Relaxed surfaces of NaFeO2 (P213)

Miller indices refer to the conventional cell with roughly a = 7.8 Å. A slab's termination, or an adsorbate's site, needn't be the most stable one. Unless it was free, the lattice is the bulk crystal's, which may come from another functional.

A (111) slab (24 Fe, 24 Na and 48 O atoms, net moment 0.9 μB), relaxed in r2SCAN with the first 32 atoms held:
96
Lattice="10.9005 0 0 5.4502 9.4401 0 0 0 27.7978" pbc="T T F"
Na 8.338 4.626 11.863
Na 13.626 4.908 11.863
O 10.9 6.293 11.86
Na 10.737 9.346 11.863
Na 0 0 12.13
Fe 7.658 1.275 12.831
Fe 2.725 2.171 12.831
O 11.972 3.014 12.763
Fe 5.968 5.995 12.831
O 7.525 7.005 12.763
O 13.204 8.861 12.763
O 2.725 0.459 13.437
O 9.141 2.131 13.437
O 4.485 6.851 13.437
Fe 10.9 6.293 13.676
O 6.101 1.547 13.806
O 3.739 3.383 13.806
O 6.511 4.51 13.806
Fe 10.626 2.988 14.043
Fe 13.9 7.708 14.043
Fe 8.175 8.184 14.043
Fe 5.45 3.147 14.491
O 10.262 4.753 14.494
O 12.554 6.51 14.494
O 9.886 7.617 14.494
Na 13.078 4.404 15.044
Na 8.175 5.352 15.044
Na 11.448 9.124 15.044
O 11.322 2.166 15.557
O 7.115 7.992 15.557
O 14.265 8.722 15.557
Na 0 0 15.938
O 0 0 7.417
Na 10.757 2.305 7.67
Na 14.426 8.163 7.67
Na 7.518 8.412 7.67
Na 5.45 3.147 7.851
O 4.296 1.241 8.365
O 7.678 3.1 8.365
O 4.377 5.099 8.365
O 7.37 0.028 8.75
O 1.789 3.044 8.75
O 7.192 6.369 8.75
Fe 13.554 4.663 8.77
Fe 8.161 4.81 8.77
Fe 10.986 9.407 8.77
Fe 0 0 9.224
Fe 8.039 1.64 9.484
Fe 2.852 1.658 9.484
Fe 5.461 6.141 9.484
O 9.712 4.887 9.729
O 12.713 5.967 9.729
O 10.277 8.026 9.729
O 1.762 0.181 9.824
O 9.863 1.435 9.824
O 4.726 7.824 9.824
Fe 10.9 6.293 10.067
Na 11.101 3.191 10.598
Na 8.114 7.671 10.598
Na 13.487 8.018 10.598
O 7.195 1.854 11.126
O 3.458 2.282 11.126
O 5.697 5.304 11.126
Na 5.45 3.147 11.534
O 5.45 3.147 16.293
Na 3.258 1.825 16.375
Na 7.691 1.91 16.375
Na 5.401 5.706 16.375
Na 10.9 6.293 16.558
O 6.568 0.05 17.228
O 2.209 3.727 17.228
O 7.574 5.663 17.228
Fe 11.396 2.935 17.258
Fe 7.744 7.543 17.258
Fe 13.561 8.402 17.258
O 10.073 4.175 17.573
O 13.148 6.636 17.573
O 9.48 8.069 17.573
Fe 5.45 3.147 18.127
Fe 8.468 4.48 18.338
Fe 13.687 5.094 18.338
Fe 10.546 9.307 18.338
O 4.446 1.609 18.53
O 11.633 1.611 18.524
O 7.284 3.046 18.53
O 4.621 4.785 18.53
O 6.479 8 18.524
O 14.589 9.269 18.524
Fe 0 0 18.819
Na 7.464 0.944 19.541
Na 2.536 2.504 19.541
Na 6.351 5.992 19.541
O 12.818 4.787 19.752
O 8.637 5.386 19.752
Na 10.9 6.293 19.757
O 11.247 8.707 19.752

A (110) slab (16 Fe, 16 Na and 32 O atoms), relaxed in r2SCAN with the first 28 atoms held:
64
Lattice="7.7078 0 0 0 10.9005 0 0 0 25.1391" pbc="T T F"
O 2.346 8.826 10.568
Fe 4.048 8.175 10.932
Na 0.115 2.725 11.044
O 2.61 0.965 11.207
Fe 3.66 2.45 11.207
Na 5.394 4.903 11.207
Na 7.592 8.012 11.207
Fe 1.561 10.383 11.207
O 3.846 6.465 11.628
Fe 2.293 5.45 11.724
Na 6.168 0 11.754
O 5.362 2.086 11.857
O 2.942 3.797 12.267
O 4.766 9.236 12.279
O 6.796 4.378 12.872
O 0.912 9.84 12.86
O 1.508 6.089 13.282
Fe 6.147 2.725 13.415
Na 2.314 8.175 13.385
O 7.7 1.711 13.511
Na 3.739 0.163 13.932
Na 1.54 3.272 13.932
Fe 7.514 5.725 13.932
O 6.463 7.21 13.932
Fe 5.415 8.693 13.932
Na 3.969 5.45 14.095
Fe 0.194 0 14.207
O 6.2 10.25 14.571
O 6.202 10.56 7.832
O 1.748 0.371 8.045
O 1.747 5.348 8.081
Na 1.886 2.988 8.21
Na 1.847 8.951 8.35
Fe 0.024 0.516 8.529
Na 3.97 0.517 8.542
Na 4.005 6.016 8.559
O 7.691 7.684 8.678
Fe 5.826 3.306 8.827
Fe 6.455 9.026 8.775
O 7.352 2.309 8.903
O 6.241 5.076 8.881
Fe 0.296 5.845 8.914
O 4.903 8.223 9.317
O 4.107 2.881 9.377
O 7.607 10.294 10.171
O 0.806 5.544 10.627
O 4.66 2.631 14.512
O 3.753 8.782 14.968
O 0.253 5.295 15.762
O 1.049 10.853 15.822
Fe 4.15 2.33 16.226
O 3.499 5.866 16.237
O 2.387 3.099 16.259
Fe 1.973 4.869 16.312
Fe 2.601 10.05 16.364
O 3.838 0.491 16.461
Na 0.151 2.159 16.58
Na 0.116 7.658 16.597
Fe 3.878 7.659 16.611
Na 5.701 10.124 16.789
Na 5.74 5.188 16.929
O 5.601 2.827 17.058
O 5.602 7.805 17.094
O 2.349 8.516 17.307

A (111) slab (24 Fe, 24 Na and 48 O atoms), relaxed in r2SCAN with the first 37 atoms held:
96
Lattice="10.9005 0 0 5.4502 9.4401 0 0 0 27.904" pbc="T T F"
Na 2.888 1.479 11.594
Na 8.175 1.762 11.594
O 5.45 3.147 11.591
Na 5.287 6.199 11.594
Na 10.9 6.293 11.86
O 12.975 3.858 12.493
O 7.754 5.714 12.493
O 11.972 9.308 12.493
Fe 11.418 2.848 12.562
Fe 7.658 7.568 12.562
Fe 13.626 8.464 12.562
O 9.935 3.704 13.167
O 13.626 6.752 13.167
O 9.141 8.424 13.167
Fe 5.45 3.147 13.406
O 9.19 0.237 13.537
O 1.06 1.363 13.537
O 6.101 7.84 13.537
Fe 8.45 4.561 13.773
Fe 13.626 5.037 13.773
Fe 10.626 9.281 13.773
Fe 0 0 14.222
O 4.811 1.607 14.225
O 7.103 3.363 14.225
O 4.436 4.47 14.225
Na 7.628 1.257 14.775
Na 2.725 2.205 14.775
Na 5.997 5.977 14.775
O 12.565 4.846 15.287
O 8.814 5.576 15.287
O 11.322 8.459 15.287
Na 10.9 6.293 15.668
O 0 0 16.041
Na 10.737 3.053 16.044
Na 13.789 7.773 16.044
Na 8.175 8.055 16.044
Na 5.45 3.147 16.31
Na 0 0 7.462
O 9.857 1.898 8.092
O 15.229 7.588 8.092
O 7.616 9.395 8.092
Fe 2.813 1.593 8.461
Fe 8.114 1.64 8.461
Fe 5.424 6.207 8.461
O 12.641 3.02 8.634
O 7.195 6.423 8.634
O 12.865 9.437 8.634
Fe 10.9 6.293 8.952
Fe 10.896 2.936 9.222
Fe 7.995 7.976 9.222
Fe 13.811 7.969 9.222
O 4.297 1.713 9.488
O 7.269 2.865 9.488
O 10.32 4.695 9.513
O 4.785 4.862 9.488
O 12.575 6.59 9.513
O 9.806 7.595 9.513
Fe 5.45 3.147 9.817
Na 13.485 4.571 10.156
Na 8.117 4.916 10.156
Na 11.099 9.393 10.156
O 10.954 2.159 10.893
O 7.293 8.314 10.893
O 14.454 8.407 10.893
Na 0 0 11.35
O 7.646 0.467 16.943
O 2.032 2.585 16.943
O 6.673 6.388 16.943
Fe 13.236 4.409 16.983
Fe 8.101 5.213 16.983
Fe 11.365 9.258 16.983
O 4.674 1.105 17.426
O 7.606 3.495 17.426
O 4.07 4.84 17.426
Fe 0 0 17.842
Fe 2.954 1.427 18.109
Fe 8.188 1.845 18.109
Fe 5.209 6.169 18.109
O 10.042 1.623 18.32
O 15.374 7.885 18.32
O 7.285 9.372 18.32
O 12.116 5.03 18.356
O 9.198 5.872 18.356
O 11.387 7.978 18.356
Fe 10.9 6.293 18.935
Na 5.45 3.147 19.021
Na 11.73 2.841 19.231
Na 7.496 7.301 19.231
Na 13.475 8.738 19.231
O 7.185 1.651 19.626
O 3.287 2.392 19.626
O 5.878 5.397 19.626
Na 5.184 0.51 19.815
Na 7.867 4.234 19.815
Na 3.3 4.696 19.815
O 10.9 6.293 20.581

A (100) slab (16 Fe, 16 Na and 32 O atoms), relaxed in r2SCAN with the first 26 atoms held:
64
Lattice="7.7078 0 0 0 7.7078 0 0 0 30.252" pbc="T T F"
O 6.2 7.7 12.184
O 1.244 1.244 12.516
O 3.846 2.942 12.78
Na 2.314 5.394 12.812
Fe 5.415 6.147 12.833
Na 5.394 1.54 13.586
Fe 2.293 2.293 13.565
O 3.862 6.796 13.618
O 6.463 5.098 13.882
O 1.508 3.846 14.214
Fe 7.514 4.048 14.932
Na 0.115 7.592 15.011
O 2.942 1.508 15.118
O 6.796 2.346 15.134
Na 3.969 3.969 15.241
Fe 3.66 7.514 15.32
O 5.362 0.008 16.038
O 2.61 6.463 16.37
O 0.008 4.766 16.634
Fe 6.147 1.561 16.687
Na 1.54 2.314 16.666
Fe 1.561 5.415 17.419
Na 6.168 6.168 17.44
O 7.7 0.912 17.472
O 5.098 2.61 17.736
O 2.346 3.862 18.068
O 2.572 1.285 7.644
Fe 3.283 7.476 8.125
Na 0.651 2.316 8.188
O 2.8 5.739 8.213
Na 3.591 3.144 8.295
O 0.021 4.425 8.988
O 4.724 7.617 9.286
Na 5.864 5.548 9.378
Fe 1.557 5.196 9.492
O 7.605 1.023 9.89
O 5.238 2.7 10.133
Fe 5.819 0.99 10.234
O 2.41 3.704 10.281
Na 0.212 3.142 10.948
O 1.335 6.359 11.008
Fe 4.038 3.668 11.12
O 4.663 5.382 11.343
Na 3.321 7.505 11.307
Fe 0.309 0.098 11.445
Fe 4.163 3.756 18.807
Na 7.175 4.057 18.945
O 0.809 6.18 18.909
Fe 0.184 0.186 19.132
O 5.189 5.202 19.244
Na 4.066 0.712 19.304
O 6.264 0.15 19.971
Fe 1.965 2.864 20.018
O 1.384 1.154 20.119
O 3.751 2.831 20.362
Fe 5.41 6.365 20.76
Na 2.01 6.014 20.874
O 0.87 3.944 20.966
O 3.875 7.137 21.264
Na 7.445 0.71 21.957
O 6.654 5.823 22.039
Na 4.505 1.538 22.064
Fe 7.137 4.086 22.127
O 6.426 2.569 22.608

A (201) slab (24 Fe, 24 Na and 48 O atoms), relaxed in r2SCAN with the first 38 atoms held:
96
Lattice="7.7078 0 0 0 17.2352 0 0 0 26.1426" pbc="T T F"
O 4.766 1.345 11.168
Na 1.54 6.551 11.175
O 7.7 4.937 11.269
O 3.846 15.745 11.427
O 0.912 2.102 11.528
Na 5.394 14.131 11.521
Fe 2.293 14.813 11.839
Na 0.115 12.013 12.055
Na 3.739 3.602 12.158
O 0.008 8.759 12.242
O 5.098 6.338 12.264
Fe 3.66 11.804 12.296
Fe 0.194 3.534 12.47
Na 2.314 0.689 12.552
O 2.61 10.395 12.766
Fe 5.415 1.353 12.908
O 2.942 13.417 12.877
O 6.2 3.032 13.021
O 5.362 11.664 13.029
O 2.346 7.309 13.121
O 1.508 15.912 13.114
Fe 1.561 8.989 13.235
O 6.796 14.159 13.266
O 6.463 17.181 13.377
Na 6.168 9.652 13.59
Fe 4.048 6.807 13.672
Fe 7.514 15.772 13.846
O 3.862 1.582 13.9
O 1.244 4.004 13.879
Na 7.592 6.739 13.985
Na 3.969 15.563 14.088
Fe 6.147 12.763 14.304
O 4.766 8.239 14.615
Na 1.54 13.446 14.622
O 7.7 11.831 14.716
O 3.846 5.404 14.874
Na 5.394 3.79 14.968
O 0.912 8.996 14.975
O 7.418 15.409 8.132
Na 1.958 16.033 8.185
O 1.919 13.55 8.391
Fe 6.449 16.872 8.408
O 4.727 16.373 8.696
Na 0.584 5.499 8.845
Na 4.028 14.009 8.907
O 7.354 1.107 9.033
O 2.071 3.438 9.02
Fe 3.38 4.705 9.156
Na 1.994 11.397 9.16
Fe 0.359 13.98 9.16
O 2.679 6.313 9.256
Fe 1.321 1.906 9.711
O 1.298 9.384 9.74
O 2.32 0.377 9.78
O 6.953 7.071 9.806
Na 3.468 8.419 9.796
O 6.859 12.702 9.905
O 4.982 4.525 9.97
O 5.753 9.647 10.026
Fe 5.609 11.395 10.112
Na 6.205 2.709 10.196
Fe 4.035 17.171 10.238
Fe 7.425 8.793 10.342
O 3.975 12.165 10.445
O 0.884 14.85 10.698
Fe 6.093 5.82 10.836
Na 0.072 17.013 11.187
Na 3.926 10.563 14.956
Fe 2.239 4.521 15.306
O 4.738 12.726 15.444
O 0.121 15.412 15.698
Fe 3.572 1.548 15.8
Na 2.352 7.632 15.947
Fe 0.181 10.406 15.904
Fe 1.755 16.181 16.03
O 1.899 0.694 16.117
O 1.128 5.817 16.172
O 3.005 14.875 16.238
Na 7.322 1.922 16.346
O 3.099 3.27 16.337
O 5.152 0.957 16.402
Fe 5.175 8.435 16.432
O 6.174 9.964 16.363
O 6.533 4.028 16.886
Fe 7.234 5.636 16.986
Fe 4.213 13.596 16.982
Na 5.848 16.179 16.983
O 5.925 6.903 17.123
O 3.501 9.234 17.109
Na 0.174 13.567 17.235
Na 4.437 4.842 17.297
O 0.874 11.203 17.447
Fe 2.595 10.705 17.735
O 5.773 14.026 17.751
Na 5.811 11.543 17.958
O 3.564 12.167 18.011
